Relaxed structures from a DFT study of a free-standing (101) film of 8 cation layers cut from polar orthorhombic (Pca21) HfO2; polar axis c, with 1 × (O replaced by NH) on each face per 36 Å² cell

They can include metastable forms, forms that only their symmetry keeps from distorting, and reference structures, such as a clean host or a free molecule. Many lattices were held, and may come from another functional. Learned potentials proposed many of the starting structures, and made any amorphous part.

A film (2 H, 16 Hf, 2 N and 30 O atoms), relaxed in r2SCAN+rVV10:
50
Lattice="5.0147 0 0 0 7.2581 0 0 0 28.8" pbc="T T F"
H 2.758 2.27 7.018
N 2.088 2.034 7.749
O 4.456 3.019 7.841
O 2.353 5.658 7.974
Hf 1.356 0.15 8.281
Hf 1.015 4.044 8.348
O 4.942 5.91 8.379
Hf 3.613 2.186 9.497
O 0.301 1.076 9.727
O 2.661 0.209 9.806
O 2.398 3.873 9.832
Hf 3.607 5.581 9.869
O 4.93 3.899 10.204
O 4.694 6.406 11.429
O 2.738 2.063 11.494
Hf 1.312 0.355 11.596
O 2.318 5.599 11.636
Hf 1.394 3.684 11.794
O 0.312 2.007 12.318
O 2.359 0.245 13.333
O 0.313 4.549 13.314
Hf 3.685 5.727 13.318
O 2.696 3.697 13.468
Hf 3.707 1.843 13.605
O 4.782 0.068 14.055
O 2.68 5.646 15.095
O 4.754 2.641 15.167
Hf 1.364 3.842 15.177
O 2.366 1.804 15.316
Hf 1.331 7.237 15.433
O 0.306 5.449 15.97
O 2.461 3.772 16.87
O 0.278 0.737 17.035
Hf 3.653 1.98 17.065
O 2.665 7.15 17.126
Hf 3.723 5.341 17.244
O 4.784 3.578 17.87
Hf 1.374 0.067 18.832
N 2.61 1.847 18.844
O 4.625 6.19 18.935
O 2.289 5.273 18.952
Hf 1.253 3.475 19.315
O 0.254 1.634 19.806
Hf 3.64 5.422 20.599
Hf 3.5 1.599 20.653
O 2.265 7.187 20.695
O 0.247 4.349 20.779
O 2.774 3.47 20.971
O 4.453 7.062 21.718
H 0.406 7.046 21.782

A film (2 H, 16 Hf, 2 N and 30 O atoms), relaxed in r2SCAN+rVV10:
50
Lattice="5.0147 0 0 0 7.2581 0 0 0 29.8" pbc="T T F"
H 2.745 2.272 6.979
N 2.075 2.036 7.709
O 4.442 3.025 7.797
O 2.339 5.663 7.927
Hf 1.342 0.152 8.236
Hf 1.002 4.049 8.304
O 4.928 5.91 8.337
Hf 3.599 2.193 9.455
O 0.279 1.072 9.679
O 2.642 0.209 9.769
O 2.382 3.883 9.787
Hf 3.595 5.584 9.829
O 4.917 3.899 10.16
O 2.721 2.081 11.446
O 4.683 6.398 11.388
Hf 1.296 0.355 11.548
O 2.303 5.595 11.606
Hf 1.374 3.688 11.757
O 0.291 2.002 12.257
O 2.362 0.269 13.268
O 0.276 4.522 13.28
Hf 3.664 5.731 13.285
Hf 3.698 1.848 13.544
O 2.669 3.691 13.451
O 4.786 0.059 14.001
O 2.621 5.695 15.027
O 4.784 2.562 15.118
Hf 1.343 3.855 15.155
O 2.367 1.789 15.29
Hf 1.301 7.251 15.401
O 0.264 5.451 15.909
O 2.546 3.821 16.76
Hf 3.665 1.965 16.977
O 0.27 0.652 17.055
O 2.707 7.17 17.143
Hf 3.768 5.36 17.271
O 4.858 3.515 17.68
N 2.57 2.02 18.771
Hf 1.422 0.07 18.854
O 2.275 5.273 18.918
O 4.778 5.937 19.031
Hf 1.151 3.529 19.23
O 0.231 1.45 19.75
Hf 3.494 1.943 20.532
O 2.621 0.049 20.592
O 4.753 3.723 20.629
Hf 3.548 5.346 20.668
O 2.352 3.63 21.006
O 4.381 6.141 22.286
H 0.032 5.704 22.821

A film (2 H, 16 Hf, 2 N and 30 O atoms), relaxed in r2SCAN+rVV10:
50
Lattice="5.0147 0 0 0 7.2581 0 0 0 29.2" pbc="T T F"
H 2.75 2.257 6.985
N 2.081 2.022 7.717
O 4.45 3.004 7.806
O 2.346 5.647 7.943
Hf 1.348 0.139 8.249
Hf 1.007 4.032 8.315
O 4.935 5.898 8.342
Hf 3.606 2.175 9.464
O 0.293 1.063 9.696
O 2.653 0.198 9.775
O 2.391 3.862 9.798
Hf 3.6 5.57 9.834
O 4.924 3.887 10.168
O 4.691 6.39 11.392
O 2.734 2.052 11.463
Hf 1.302 0.344 11.565
O 2.314 5.589 11.604
Hf 1.391 3.675 11.761
O 0.308 2 12.283
O 2.36 0.233 13.297
O 0.307 4.537 13.28
Hf 3.684 5.717 13.284
O 2.69 3.691 13.435
Hf 3.7 1.836 13.567
O 4.789 0.06 14.004
O 4.742 2.636 15.139
Hf 1.354 3.839 15.15
O 2.684 5.636 15.067
O 2.372 1.792 15.275
Hf 1.341 7.224 15.383
O 0.303 5.448 15.94
O 2.458 3.744 16.826
O 0.271 0.736 16.953
Hf 3.68 1.992 17.016
O 2.669 7.169 17.106
Hf 3.701 5.32 17.226
O 4.775 3.574 17.825
Hf 1.309 0.027 18.755
O 2.583 1.862 18.759
O 2.254 5.259 18.902
O 4.621 6.154 18.888
Hf 1.244 3.493 19.358
O 0.197 1.628 19.618
O 2.27 7.24 20.496
Hf 3.652 5.482 20.636
Hf 3.567 1.504 20.714
O 0.211 4.307 20.779
O 2.749 3.39 20.894
N 4.337 7.095 21.771
H 0.236 7.024 22.215

A film (2 H, 16 Hf, 2 N and 30 O atoms), relaxed in r2SCAN+rVV10:
50
Lattice="5.0147 0 0 0 7.2581 0 0 0 29.7" pbc="T T F"
H 2.67 6.262 6.978
N 1.78 6.193 7.469
O 0.262 2.669 8.396
O 2.738 1.699 8.452
Hf 1.148 0.558 8.63
Hf 1.083 4.544 8.592
O 4.823 6.056 8.869
O 2.762 4.411 9.613
Hf 3.738 2.541 9.884
O 2.158 7.12 10.34
O 4.794 0.826 10.411
O 0.08 4.124 10.64
Hf 3.852 5.995 10.592
O 2.284 2.439 11.441
Hf 1.284 0.662 12.022
O 2.715 5.27 12.28
O 0.118 6.187 12.268
Hf 1.167 3.953 12.39
O 0.104 2.128 12.796
O 2.739 0.498 13.436
Hf 3.727 5.893 13.947
O 2.41 3.401 14.161
O 5.014 4.304 14.153
Hf 3.869 1.997 14.389
O 4.91 0.116 14.753
O 2.358 5.791 15.432
Hf 1.338 3.917 15.839
O 2.59 1.513 16.101
O 5.007 2.406 16.084
Hf 1.2 0.04 16.297
O 0.187 5.405 16.749
O 2.638 3.769 17.404
Hf 3.669 1.925 17.866
O 0.174 0.565 18.007
O 2.562 6.876 17.956
Hf 3.803 5.249 18.186
O 4.817 3.457 18.781
N 2.605 1.711 19.653
Hf 1.38 7.16 19.68
O 2.306 5.036 19.837
O 4.639 6.036 19.911
Hf 1.213 3.304 20.289
O 0.271 1.465 20.74
Hf 3.485 1.414 21.499
Hf 3.608 5.246 21.522
O 2.259 7.009 21.534
O 0.226 4.195 21.751
O 2.757 3.266 21.877
O 4.392 6.904 22.642
H 0.342 6.886 22.722
